Relaxed structures from a DFT study of B on Si's site next to Sb on Si's site in Si (Fd-3m)

They can include metastable forms and reference structures, such as a clean host or a free molecule. Learned potentials proposed many of the starting structures, and made any amorphous part.

A periodic cell (BSbSi254), relaxed in HSE06:
256
Lattice="-10.8781 10.8781 10.8781 10.8781 -10.8781 10.8781 10.8781 10.8781 -10.8781" pbc="T T T"
Si 8.159 10.878 -8.158
Si 9.508 6.789 -6.79
Si 8.151 8.162 -5.443
Si 4.079 4.079 -4.079
Si 9.517 4.078 -4.079
Si 6.797 6.799 -4.079
Si 12.229 6.79 -4.07
Si 4.078 9.519 -4.08
Si 9.508 9.51 -4.07
Si 6.796 12.243 -4.08
Si 4.077 14.971 -4.069
Si 5.44 2.721 -2.721
Si 10.878 2.718 -2.72
Si 16.322 2.718 -2.717
Si 2.718 5.428 -2.708
Si 8.159 5.44 -2.721
Si 13.603 5.434 -2.715
Si 5.437 8.16 -2.72
Si 10.881 8.162 -2.712
Si 2.718 10.879 -2.72
Si 8.153 10.884 -2.715
Si 5.437 13.604 -2.717
Si 2.72 16.338 -2.703
Si 4.085 1.366 -1.355
Si 9.517 1.36 -1.36
Si 14.958 1.36 -1.36
Si 6.799 4.081 -1.361
Si 12.237 4.077 -1.358
Si 4.079 6.798 -1.36
Si 9.517 6.799 -1.359
Si 1.359 9.518 -1.361
Si 6.796 9.518 -1.358
Si 4.078 12.239 -1.36
Si 1.366 4.059 -1.34
Si 0.063 0.018 0.045
Si 5.41 0 0.029
Si 10.876 -0.001 0
Si 16.318 -0.001 -0.001
Si 2.718 2.691 0.028
Si 8.159 2.721 -0.001
Si 13.598 2.718 0.002
Si 0.005 5.432 0.002
Si 5.44 5.441 -0.001
Si 10.878 5.439 0.001
Si 2.718 8.158 0
Si 8.158 8.16 0.001
Si 5.437 10.879 0.002
Si 2.718 13.599 -0.001
Si 1.375 17.662 1.322
Si 9.514 -1.357 1.361
Si 6.793 1.366 1.353
Si 12.236 1.359 1.361
Si 17.679 1.361 1.358
Si -1.328 4.049 1.365
Si 4.085 4.075 1.353
Si 9.517 4.079 1.359
Si 14.958 4.08 1.36
Si 1.362 6.795 1.361
Si 6.798 6.798 1.359
Si 12.238 6.799 1.361
Si -1.356 9.518 1.361
Si 4.077 9.518 1.361
Si 9.518 9.519 1.36
Si 1.358 12.237 1.355
Si 6.798 12.239 1.36
Si 4.08 14.961 1.358
Si 3.962 -1.195 1.476
Si 1.524 1.244 1.476
B 2.819 0.1 2.619
Si -0.068 18.969 2.626
Si 5.394 -2.656 2.701
Si 10.876 -2.717 2.72
Si 8.15 0.003 2.716
Si 13.597 -0.001 2.721
Si 0.063 2.675 2.701
Si 5.41 2.691 2.72
Si 10.876 2.719 2.72
Si 16.318 2.72 2.72
Si -2.7 5.422 2.718
Si 2.722 5.431 2.716
Si 8.146 5.428 2.72
Si 13.598 5.439 2.72
Si 0.002 8.157 2.72
Si 5.438 8.158 2.72
Si 10.874 8.155 2.721
Si -2.72 10.877 2.719
Si 2.718 10.878 2.721
Si 8.158 10.879 2.72
Si -0.001 13.595 2.716
Si 5.439 13.599 2.72
Si 2.718 16.319 2.72
Sb 1.493 -1.226 3.945
Si 3.962 1.244 3.914
Si 9.517 -4.078 4.08
Si 14.956 -4.079 4.079
Si 6.792 -1.36 4.079
Si 12.237 -1.362 4.081
Si 17.671 -1.356 4.075
Si -1.376 1.397 4.063
Si 9.514 1.358 4.076
Si 14.955 1.364 4.081
Si 1.359 4.073 4.079
Si 6.778 4.059 4.072
Si 12.236 4.08 4.079
Si -1.359 6.798 4.08
Si 4.077 6.795 4.076
Si 9.511 6.792 4.078
Si -4.079 9.518 4.08
Si 1.357 9.518 4.081
Si 6.799 9.518 4.079
Si 12.235 9.516 4.079
Si -1.36 12.237 4.079
Si 4.083 12.236 4.081
Si 1.363 14.953 4.075
Si 10.877 -5.44 5.44
Si 16.315 -5.439 5.438
Si 8.157 -2.717 5.436
Si 13.596 -2.723 5.443
Si 5.394 0.018 5.375
Si 10.876 0 5.436
Si 16.314 0.003 5.439
Si -2.732 2.737 5.44
Si 2.737 2.675 5.375
Si 8.151 2.717 5.433
Si 13.597 2.727 5.445
Si -5.444 5.447 5.442
Si 0.002 5.439 5.436
Si 5.436 5.432 5.433
Si 10.876 5.439 5.439
Si -2.721 8.158 5.44
Si 2.718 8.157 5.436
Si 8.157 8.157 5.439
Si -5.44 10.878 5.44
Si -0.004 10.877 5.443
Si 5.446 10.879 5.445
Si -2.72 13.596 5.438
Si 2.722 13.595 5.44
Si 0.003 16.31 5.435
Si 2.812 -2.787 5.506
Si -0.068 0.093 5.506
Si 9.523 -6.802 6.803
Si 6.806 -4.08 6.8
Si 12.238 -4.086 6.806
Si 9.517 -1.361 6.797
Si 4.116 -1.344 6.814
Si 1.375 1.397 6.814
Si 6.768 1.354 6.766
Si 12.237 1.358 6.795
Si 4.073 4.049 6.766
Si -1.361 4.088 6.8
Si 9.513 4.076 6.793
Si -4.084 6.804 6.803
Si 1.358 6.798 6.797
Si 6.795 6.794 6.793
Si 12.236 6.8 6.8
Si -6.801 9.521 6.803
Si -1.368 9.519 6.806
Si 4.077 9.518 6.795
Si 9.519 9.517 6.8
Si -4.08 12.238 6.8
Si 1.36 12.237 6.798
Si 6.811 12.236 6.809
Si 4.084 14.955 6.798
Si 8.141 0.002 8.138
Si 5.435 2.717 8.147
Si 2.72 5.422 8.138
Si 10.883 -8.161 8.166
Si 8.163 -5.441 8.161
Si 5.456 -2.721 8.17
Si 10.877 -2.721 8.159
Si 2.718 -0.001 8.157
Si -0.002 2.737 8.17
Si 10.875 2.716 8.15
Si -2.722 5.444 8.161
Si 8.156 5.437 8.153
Si -5.442 8.164 8.166
Si -0.002 8.158 8.159
Si 5.434 8.156 8.15
Si 10.88 8.162 8.159
Si -8.156 10.881 8.166
Si -2.732 10.877 8.17
Si 2.72 10.877 8.158
Si 8.178 10.88 8.175
Si 9.55 -9.524 9.548
Si 6.806 -6.802 9.521
Si 4.084 -4.079 9.521
Si 9.523 -4.084 9.522
Si 1.363 -1.356 9.523
Si 6.809 -1.359 9.525
Si -1.36 1.365 9.521
Si 4.08 1.361 9.515
Si 9.508 1.358 9.505
Si -4.083 4.087 9.521
Si 1.36 4.09 9.525
Si 6.795 4.076 9.511
Si 12.238 4.073 9.507
Si -6.805 6.832 9.548
Si -1.365 6.804 9.522
Si 4.077 6.789 9.505
Si 9.517 6.798 9.51
Si -9.519 9.519 9.524
Si -4.1 9.526 9.538
Si 1.358 9.518 9.518
Si 6.791 9.519 9.507
Si 8.17 -8.161 10.881
Si 5.444 -5.442 10.879
Si 2.722 -2.72 10.88
Si 8.166 -2.722 10.882
Si -0.001 0.003 10.88
Si 5.439 0 10.877
Si 10.872 0 10.871
Si -2.723 2.725 10.879
Si 2.718 2.72 10.877
Si 8.155 2.718 10.872
Si -0.004 5.447 10.882
Si 5.437 5.436 10.872
Si 10.876 5.427 10.861
Si -5.443 5.451 10.881
Si -8.141 8.223 10.923
Si -2.728 8.164 10.88
Si 2.719 8.153 10.871
Si 8.146 8.157 10.861
Si 6.811 -4.089 12.24
Si 4.083 -1.361 12.239
Si 1.358 1.364 12.239
Si 6.798 1.36 12.237
Si -1.37 4.093 12.24
Si 4.078 4.08 12.237
Si 9.518 4.077 12.233
Si -4.11 6.832 12.244
Si 1.359 6.803 12.24
Si 6.796 6.8 12.233
Si 4.077 9.517 12.233
Si 9.502 9.534 12.2
Si 5.446 -2.725 13.597
Si 2.718 -0.001 13.598
Si -0.006 2.727 13.597
Si 5.437 2.718 13.596
Si 2.718 5.439 13.597
Si 8.153 5.434 13.591
Si -2.737 5.46 13.596
Si 5.436 8.158 13.594
Si -6.762 6.784 14.941
Si 6.791 -6.788 14.956
Si 4.077 -4.075 14.958
Si -1.356 1.358 14.958
Si 4.077 1.359 14.958
Si -4.069 4.073 14.956
Si 1.359 4.08 14.958
Si 6.796 4.077 14.958
Si 2.718 -2.717 16.319
Si 0.002 0 16.319
Si -2.712 2.716 16.32
Si 2.718 2.719 16.318
Si -5.422 5.427 16.319
Si 1.362 1.358 17.681

A periodic cell (BSbSi254), relaxed in DD-r2SCAN (8.5% exact exchange):
256
Lattice="-10.8755 10.8755 10.8755 10.8755 -10.8755 10.8755 10.8755 10.8755 -10.8755" pbc="T T T"
Si 8.157 10.875 -8.156
Si 9.506 6.787 -6.789
Si 8.149 8.16 -5.441
Si 4.078 4.079 -4.077
Si 9.515 4.078 -4.078
Si 6.796 6.797 -4.078
Si 12.226 6.788 -4.068
Si 4.077 9.517 -4.079
Si 9.506 9.508 -4.068
Si 6.794 12.24 -4.079
Si 4.076 14.967 -4.069
Si 5.439 2.72 -2.72
Si 10.876 2.718 -2.719
Si 16.319 2.718 -2.716
Si 2.718 5.427 -2.708
Si 8.157 5.439 -2.72
Si 13.6 5.433 -2.713
Si 5.436 8.158 -2.719
Si 10.879 8.16 -2.712
Si 2.718 10.877 -2.719
Si 8.151 10.882 -2.713
Si 5.436 13.6 -2.716
Si 2.72 16.333 -2.702
Si 4.084 1.366 -1.355
Si 9.515 1.36 -1.359
Si 14.955 1.36 -1.36
Si 6.798 4.08 -1.361
Si 12.234 4.076 -1.357
Si 4.078 6.796 -1.359
Si 9.515 6.797 -1.358
Si 1.359 9.515 -1.36
Si 6.794 9.516 -1.357
Si 4.078 12.236 -1.36
Si 1.366 4.059 -1.34
Si 0.062 0.018 0.044
Si 5.41 0 0.028
Si 10.874 0 0
Si 16.314 0 -0.001
Si 2.718 2.691 0.028
Si 8.158 2.72 -0.001
Si 13.595 2.717 0.002
Si 0.005 5.431 0.003
Si 5.438 5.439 -0.001
Si 10.876 5.438 0.002
Si 2.718 8.156 0
Si 8.157 8.158 0.002
Si 5.436 10.877 0.002
Si 2.718 13.596 -0.001
Si 1.374 17.657 1.323
Si 9.512 -1.356 1.361
Si 6.792 1.366 1.353
Si 12.234 1.358 1.361
Si 17.675 1.361 1.358
Si -1.328 4.049 1.365
Si 4.084 4.074 1.353
Si 9.515 4.079 1.359
Si 14.954 4.079 1.36
Si 1.362 6.794 1.361
Si 6.797 6.796 1.359
Si 12.235 6.798 1.36
Si -1.356 9.516 1.361
Si 4.077 9.515 1.361
Si 9.516 9.517 1.36
Si 1.358 12.234 1.355
Si 6.797 12.236 1.36
Si 4.079 14.957 1.358
Si 3.964 -1.196 1.473
Si 1.522 1.246 1.473
B 2.822 0.103 2.616
Si -0.069 18.964 2.625
Si 5.393 -2.656 2.701
Si 10.873 -2.716 2.719
Si 8.149 0.003 2.716
Si 13.594 -0.001 2.72
Si 0.062 2.675 2.701
Si 5.41 2.692 2.719
Si 10.874 2.719 2.719
Si 16.314 2.72 2.719
Si -2.699 5.422 2.718
Si 2.721 5.43 2.716
Si 8.145 5.427 2.72
Si 13.595 5.438 2.72
Si 0.002 8.155 2.719
Si 5.437 8.156 2.719
Si 10.872 8.153 2.72
Si -2.719 10.875 2.718
Si 2.717 10.876 2.72
Si 8.157 10.877 2.72
Si -0.001 13.592 2.716
Si 5.438 13.596 2.719
Si 2.718 16.315 2.719
Sb 1.491 -1.227 3.946
Si 3.964 1.246 3.916
Si 9.515 -4.077 4.079
Si 14.953 -4.078 4.078
Si 6.791 -1.359 4.078
Si 12.234 -1.361 4.08
Si 17.667 -1.356 4.075
Si -1.376 1.397 4.063
Si 9.512 1.358 4.075
Si 14.952 1.364 4.08
Si 1.359 4.073 4.078
Si 6.777 4.059 4.071
Si 12.234 4.079 4.079
Si -1.359 6.797 4.079
Si 4.076 6.794 4.075
Si 9.509 6.791 4.077
Si -4.078 9.516 4.079
Si 1.357 9.516 4.08
Si 6.797 9.515 4.079
Si 12.233 9.514 4.079
Si -1.36 12.234 4.078
Si 4.082 12.234 4.08
Si 1.363 14.949 4.075
Si 10.875 -5.438 5.439
Si 16.311 -5.437 5.437
Si 8.156 -2.716 5.435
Si 13.593 -2.722 5.441
Si 5.393 0.018 5.375
Si 10.873 0 5.435
Si 16.31 0.003 5.438
Si -2.731 2.737 5.439
Si 2.736 2.675 5.375
Si 8.149 2.717 5.432
Si 13.594 2.726 5.443
Si -5.442 5.446 5.441
Si 0.002 5.437 5.435
Si 5.435 5.431 5.432
Si 10.874 5.437 5.438
Si -2.72 8.157 5.439
Si 2.718 8.155 5.435
Si 8.156 8.155 5.438
Si -5.438 10.875 5.439
Si -0.004 10.874 5.441
Si 5.445 10.876 5.443
Si -2.719 13.593 5.437
Si 2.722 13.592 5.438
Si 0.003 16.306 5.434
Si 2.812 -2.787 5.506
Si -0.069 0.094 5.506
Si 9.521 -6.801 6.802
Si 6.805 -4.079 6.798
Si 12.236 -4.085 6.804
Si 9.515 -1.36 6.796
Si 4.115 -1.344 6.813
Si 1.374 1.397 6.813
Si 6.767 1.354 6.765
Si 12.234 1.358 6.793
Si 4.072 4.049 6.765
Si -1.361 4.087 6.798
Si 9.511 4.075 6.792
Si -4.082 6.803 6.802
Si 1.358 6.797 6.796
Si 6.793 6.793 6.792
Si 12.234 6.799 6.798
Si -6.799 9.519 6.801
Si -1.367 9.517 6.804
Si 4.076 9.516 6.793
Si 9.517 9.515 6.798
Si -4.079 12.235 6.798
Si 1.36 12.234 6.797
Si 6.81 12.233 6.807
Si 4.083 14.952 6.797
Si 8.14 0.002 8.137
Si 5.434 2.716 8.145
Si 10.872 2.715 8.149
Si 2.72 5.421 8.137
Si 5.434 8.154 8.149
Si 10.881 -8.159 8.164
Si 8.162 -5.44 8.159
Si 5.455 -2.72 8.169
Si 10.875 -2.72 8.157
Si 2.718 0 8.156
Si -0.002 2.737 8.169
Si -2.722 5.443 8.159
Si 8.154 5.436 8.151
Si -5.441 8.162 8.164
Si -0.002 8.157 8.157
Si 10.878 8.16 8.157
Si -8.154 10.879 8.164
Si -2.73 10.875 8.168
Si 2.719 10.875 8.156
Si 8.176 10.877 8.173
Si 9.548 -9.522 9.546
Si 6.804 -6.8 9.519
Si 4.083 -4.077 9.519
Si 9.521 -4.083 9.52
Si 1.363 -1.356 9.521
Si 6.808 -1.358 9.523
Si -1.359 1.365 9.519
Si 4.079 1.361 9.513
Si 9.506 1.358 9.503
Si -4.082 4.086 9.519
Si 1.36 4.09 9.523
Si 6.794 4.075 9.509
Si 12.235 4.072 9.505
Si -6.803 6.829 9.546
Si -1.365 6.803 9.52
Si 4.076 6.788 9.503
Si 9.515 6.796 9.508
Si -9.516 9.516 9.522
Si -4.098 9.523 9.536
Si 1.358 9.516 9.516
Si 6.79 9.517 9.505
Si 8.168 -8.159 10.878
Si 5.443 -5.44 10.877
Si 2.722 -2.719 10.878
Si 8.164 -2.721 10.879
Si -0.001 0.003 10.878
Si 5.438 0 10.874
Si 10.87 0.001 10.868
Si -2.722 2.725 10.877
Si 2.718 2.72 10.874
Si 8.154 2.717 10.87
Si -5.441 5.449 10.878
Si -0.003 5.446 10.879
Si 5.436 5.435 10.87
Si 10.873 5.426 10.858
Si -8.14 8.219 10.92
Si -2.727 8.162 10.878
Si 2.719 8.151 10.868
Si 8.144 8.155 10.858
Si 6.81 -4.088 12.237
Si 4.082 -1.361 12.236
Si 1.358 1.364 12.237
Si 6.797 1.36 12.234
Si -1.37 4.091 12.237
Si 4.078 4.079 12.234
Si 9.516 4.076 12.23
Si -4.108 6.829 12.241
Si 1.359 6.801 12.237
Si 6.794 6.798 12.23
Si 4.076 9.515 12.231
Si 9.5 9.532 12.198
Si 5.445 -2.724 13.594
Si 2.717 -0.001 13.595
Si -0.006 2.726 13.594
Si 5.436 2.717 13.593
Si 2.718 5.438 13.594
Si 8.151 5.433 13.588
Si -2.736 5.458 13.593
Si 5.435 8.156 13.591
Si -6.761 6.782 14.939
Si 6.79 -6.786 14.953
Si 4.076 -4.074 14.954
Si -1.356 1.358 14.954
Si 4.077 1.358 14.955
Si -4.068 4.072 14.953
Si 1.359 4.079 14.955
Si 6.794 4.076 14.954
Si 2.718 -2.716 16.315
Si 0.002 0 16.315
Si -2.711 2.715 16.316
Si 2.718 2.719 16.314
Si -5.421 5.426 16.315
Si 1.362 1.358 17.677

A periodic cell (BSbSi254), relaxed in r2SCAN:
256
Lattice="-10.8885 10.8885 10.8885 10.8885 -10.8885 10.8885 10.8885 10.8885 -10.8885" pbc="T T T"
Si 8.167 10.888 -8.166
Si 9.516 6.795 -6.796
Si 8.158 8.17 -5.447
Si 4.082 4.084 -4.082
Si 9.526 4.083 -4.082
Si 6.803 6.805 -4.082
Si 12.24 6.795 -4.073
Si 4.081 9.528 -4.083
Si 9.516 9.519 -4.073
Si 6.802 12.255 -4.084
Si 4.08 14.985 -4.073
Si 5.444 2.724 -2.723
Si 10.888 2.721 -2.722
Si 16.338 2.721 -2.719
Si 2.72 5.434 -2.711
Si 8.166 5.445 -2.723
Si 13.616 5.439 -2.716
Si 5.441 8.167 -2.722
Si 10.891 8.17 -2.714
Si 2.72 10.89 -2.722
Si 8.16 10.895 -2.716
Si 5.442 13.616 -2.719
Si 2.723 16.353 -2.705
Si 4.088 1.367 -1.356
Si 9.525 1.361 -1.361
Si 14.972 1.361 -1.361
Si 6.806 4.085 -1.362
Si 12.248 4.081 -1.358
Si 4.082 6.804 -1.361
Si 9.526 6.805 -1.36
Si 1.36 9.527 -1.361
Si 6.801 9.527 -1.358
Si 4.082 12.251 -1.361
Si 1.367 4.064 -1.342
Si 0.062 0.018 0.044
Si 5.416 0 0.028
Si 10.886 0 0.001
Si 16.333 0 -0.001
Si 2.721 2.695 0.028
Si 8.167 2.723 -0.001
Si 13.611 2.72 0.002
Si 0.004 5.437 0.003
Si 5.444 5.446 -0.001
Si 10.888 5.445 0.002
Si 2.72 8.166 0.001
Si 8.166 8.167 0.002
Si 5.441 10.89 0.002
Si 2.721 13.612 -0.001
Si 1.375 17.678 1.324
Si 9.523 -1.358 1.363
Si 6.8 1.367 1.355
Si 12.248 1.36 1.363
Si 17.695 1.363 1.36
Si -1.33 4.054 1.367
Si 4.088 4.079 1.355
Si 9.525 4.083 1.361
Si 14.972 4.084 1.361
Si 1.363 6.802 1.363
Si 6.804 6.805 1.361
Si 12.249 6.806 1.362
Si -1.358 9.527 1.363
Si 4.081 9.527 1.363
Si 9.527 9.528 1.362
Si 1.359 12.248 1.357
Si 6.804 12.251 1.362
Si 4.083 14.974 1.36
Si 3.968 -1.198 1.475
Si 1.523 1.247 1.475
B 2.826 0.105 2.617
Si -0.071 18.985 2.627
Si 5.399 -2.659 2.705
Si 10.886 -2.719 2.723
Si 8.158 0.003 2.719
Si 13.609 -0.001 2.724
Si 0.062 2.678 2.705
Si 5.416 2.695 2.722
Si 10.887 2.722 2.723
Si 16.333 2.723 2.723
Si -2.703 5.428 2.721
Si 2.724 5.437 2.72
Si 8.154 5.434 2.723
Si 13.61 5.445 2.723
Si 0.002 8.165 2.723
Si 5.443 8.166 2.723
Si 10.884 8.163 2.724
Si -2.723 10.888 2.722
Si 2.72 10.889 2.724
Si 8.166 10.889 2.723
Si -0.001 13.608 2.719
Si 5.444 13.612 2.723
Si 2.721 16.334 2.723
Si 3.968 1.247 3.92
Sb 1.493 -1.228 3.951
Si 9.525 -4.082 4.084
Si 14.97 -4.083 4.083
Si 6.799 -1.361 4.083
Si 12.248 -1.363 4.085
Si 17.688 -1.357 4.08
Si -1.378 1.398 4.068
Si 9.523 1.36 4.081
Si 14.969 1.366 4.085
Si 1.36 4.078 4.083
Si 6.785 4.064 4.076
Si 12.248 4.084 4.084
Si -1.361 6.805 4.084
Si 4.081 6.802 4.081
Si 9.52 6.799 4.083
Si -4.084 9.528 4.084
Si 1.358 9.527 4.085
Si 6.805 9.527 4.084
Si 12.247 9.526 4.084
Si -1.362 12.249 4.083
Si 4.087 12.248 4.085
Si 1.364 14.967 4.08
Si 10.887 -5.445 5.446
Si 16.33 -5.444 5.444
Si 8.165 -2.719 5.442
Si 13.608 -2.725 5.448
Si 5.399 0.018 5.382
Si 10.886 0 5.442
Si 16.329 0.003 5.445
Si -2.736 2.74 5.446
Si 2.738 2.678 5.382
Si 8.158 2.72 5.439
Si 0.002 5.444 5.442
Si 5.441 5.437 5.439
Si 10.886 5.444 5.445
Si -5.449 5.453 5.447
Si -2.724 8.166 5.446
Si 2.721 8.165 5.442
Si 8.165 8.165 5.445
Si -5.446 10.888 5.445
Si -0.005 10.887 5.448
Si -2.723 13.609 5.444
Si 2.724 13.608 5.445
Si 0.003 16.326 5.441
Si 2.817 -2.792 5.514
Si -0.071 0.096 5.515
Si 13.61 2.729 5.45
Si 5.45 10.889 5.45
Si 9.532 -6.809 6.81
Si 6.813 -4.084 6.807
Si 12.249 -4.09 6.812
Si 9.525 -1.362 6.804
Si 4.119 -1.345 6.822
Si 1.375 1.399 6.822
Si 6.775 1.355 6.774
Si 12.248 1.359 6.802
Si -1.363 4.092 6.807
Si 4.076 4.054 6.774
Si 9.522 4.08 6.8
Si -4.088 6.811 6.81
Si 1.359 6.805 6.804
Si 6.801 6.801 6.8
Si 12.248 6.807 6.806
Si -6.808 9.53 6.809
Si -1.369 9.528 6.812
Si 4.08 9.527 6.802
Si 9.528 9.527 6.807
Si 1.36 12.249 6.805
Si 6.817 12.248 6.815
Si -4.084 12.25 6.807
Si 4.087 14.969 6.805
Si 8.149 0.002 8.147
Si 2.723 5.428 8.147
Si 10.893 -8.169 8.174
Si 8.171 -5.446 8.169
Si 5.461 -2.723 8.179
Si 10.887 -2.723 8.167
Si 2.721 0 8.166
Si -0.003 2.74 8.179
Si 5.44 2.72 8.155
Si 10.885 2.718 8.158
Si -2.725 5.45 8.169
Si 8.163 5.442 8.161
Si -5.448 8.172 8.174
Si -0.002 8.166 8.167
Si 5.439 8.164 8.158
Si 10.891 8.169 8.167
Si -8.164 10.892 8.174
Si -2.734 10.888 8.177
Si 2.722 10.888 8.166
Si 8.185 10.89 8.183
Si 6.812 -6.808 9.531
Si 4.087 -4.082 9.53
Si 9.532 -4.088 9.531
Si 1.364 -1.357 9.533
Si 6.815 -1.36 9.535
Si -1.361 1.366 9.53
Si 4.084 1.363 9.525
Si 9.517 1.359 9.515
Si -4.087 4.091 9.531
Si 1.361 4.095 9.535
Si 6.801 4.08 9.52
Si 12.249 4.076 9.516
Si -1.367 6.811 9.531
Si 4.08 6.796 9.515
Si 9.525 6.804 9.519
Si -9.528 9.528 9.533
Si -4.103 9.535 9.547
Si 1.359 9.527 9.527
Si 6.797 9.528 9.517
Si 9.558 -9.533 9.557
Si -6.812 6.837 9.557
Si 8.177 -8.169 10.892
Si 5.449 -5.447 10.89
Si 2.724 -2.722 10.891
Si 8.174 -2.725 10.893
Si -0.001 0.003 10.891
Si 5.444 0 10.888
Si 10.882 0.001 10.882
Si -2.726 2.728 10.89
Si 2.721 2.723 10.888
Si 8.163 2.721 10.883
Si 5.442 5.442 10.883
Si 10.886 5.432 10.871
Si -5.448 5.456 10.892
Si -0.004 5.453 10.893
Si -8.15 8.229 10.933
Si -2.73 8.172 10.891
Si 2.721 8.161 10.882
Si 8.153 8.165 10.871
Si 6.804 1.361 12.249
Si 4.082 4.084 12.249
Si 9.527 4.081 12.245
Si 6.802 6.806 12.245
Si 4.081 9.526 12.245
Si 9.51 9.543 12.213
Si 6.817 -4.093 12.252
Si 4.087 -1.362 12.251
Si 1.359 1.366 12.251
Si -1.372 4.096 12.252
Si -4.114 6.837 12.256
Si 1.36 6.81 12.252
Si 5.45 -2.727 13.611
Si 2.72 -0.001 13.611
Si -0.007 2.73 13.611
Si 5.441 2.72 13.61
Si 2.72 5.445 13.61
Si 8.16 5.439 13.605
Si -2.74 5.464 13.609
Si 5.441 8.166 13.608
Si 6.797 -6.794 14.971
Si 4.08 -4.079 14.972
Si -1.358 1.359 14.972
Si 4.081 1.36 14.973
Si -4.073 4.076 14.971
Si 1.36 4.084 14.973
Si 6.802 4.081 14.973
Si -6.769 6.789 14.957
Si 2.721 -2.719 16.335
Si 0.002 0 16.335
Si -2.715 2.718 16.336
Si 2.72 2.722 16.334
Si -5.427 5.432 16.335
Si 1.363 1.36 17.698
